Relaxed crystal structures

Zn4MnO5 (P3m1), relaxed in r2SCAN+U:
{"group": "P3m1", "cell": {"a": 3.253, "c": 26.418}, "sites": [["Zn", "1a", 0, 0, 0], ["Zn", "1a", 0, 0, 0.1964], ["Zn", "1a", 0, 0, 0.3929], ["Zn", "1a", 0, 0, 0.5893], ["Zn", "1a", 0, 0, 0.7946], ["Zn", "1b", "1/3", "2/3", 0.0982], ["Zn", "1b", "1/3", "2/3", 0.2946], ["Zn", "1b", "1/3", "2/3", 0.4911], ["Mn", "1b", "1/3", "2/3", 0.6917], ["Mn", "1b", "1/3", "2/3", 0.897], ["O", "1a", 0, 0, 0.1216], ["O", "1a", 0, 0, 0.3181], ["O", "1a", 0, 0, 0.5145], ["O", "1a", 0, 0, 0.7201], ["O", "1a", 0, 0, 0.9254], ["O", "1b", "1/3", "2/3", 0.0234], ["O", "1b", "1/3", "2/3", 0.2199], ["O", "1b", "1/3", "2/3", 0.4163], ["O", "1b", "1/3", "2/3", 0.6131], ["O", "1b", "1/3", "2/3", 0.8184]]}

Zn2Mn3O5 (Cm), relaxed in r2SCAN+U:
{"group": "Cm", "cell": {"a": 5.636, "b": 3.321, "c": 27.015, "beta": 90.89}, "sites": [["Zn", "2a", 0, 0, 0], ["Zn", "2a", 0.0188, 0, 0.191], ["Zn", "2a", 0.347, 0, 0.0956], ["Zn", "2a", 0.6579, 0, 0.9047], ["Mn", "2a", 0.029, 0, 0.4974], ["Mn", "2a", 0.3352, 0, 0.7027], ["Mn", "2a", 0.3802, 0, 0.3947], ["Mn", "2a", 0.6821, 0, 0.6001], ["Mn", "2a", 0.6885, 0, 0.291], ["Mn", "2a", 0.9881, 0, 0.8053], ["O", "2a", 0.0087, 0, 0.0731], ["O", "2a", 0.0167, 0, 0.5731], ["O", "2a", 0.0207, 0, 0.2638], ["O", "2a", 0.3227, 0, 0.7785], ["O", "2a", 0.3536, 0, 0.1684], ["O", "2a", 0.3635, 0, 0.4705], ["O", "2a", 0.6617, 0, 0.9774], ["O", "2a", 0.6698, 0, 0.6758], ["O", "2a", 0.7097, 0, 0.3672], ["O", "2a", 0.9927, 0, 0.8818]]}

ZnMnTc2O6 (R3), relaxed in r2SCAN+U:
{"group": "R3", "cell": {"a": 5.245, "c": 13.655}, "sites": [["Mn", "3a", 0, 0, 0.2829], ["Zn", "3a", 0, 0, 0.7758], ["Tc", "3a", 0, 0, -0.0022], ["Tc", "3a", 0, 0, 0.4998], ["O", "9b", 0.0376, 0.3434, 0.0761], ["O", "9b", -0.3432, -0.0494, 0.576]]}

ZnMn4O5 (P3m1), relaxed in r2SCAN+U:
{"group": "P3m1", "cell": {"a": 3.359, "c": 26.728}, "sites": [["Mn", "1a", 0, 0, 0], ["Mn", "1b", "1/3", "2/3", 0.1011], ["Mn", "1c", "2/3", "1/3", 0.2022], ["Mn", "1a", 0, 0, 0.3032], ["Mn", "1b", "1/3", "2/3", 0.4042], ["Mn", "1c", "2/3", "1/3", 0.5052], ["Mn", "1a", 0, 0, 0.6063], ["Mn", "1b", "1/3", "2/3", 0.7068], ["Zn", "1a", 0, 0, 0.8057], ["Zn", "1c", "2/3", "1/3", 0.9007], ["O", "1a", 0, 0, 0.0759], ["O", "1b", "1/3", "2/3", 0.1768], ["O", "1c", "2/3", "1/3", 0.2779], ["O", "1a", 0, 0, 0.3789], ["O", "1b", "1/3", "2/3", 0.4799], ["O", "1c", "2/3", "1/3", 0.581], ["O", "1a", 0, 0, 0.682], ["O", "1b", "1/3", "2/3", 0.7836], ["O", "1a", 0, 0, 0.8793], ["O", "1c", "2/3", "1/3", 0.9739]]}
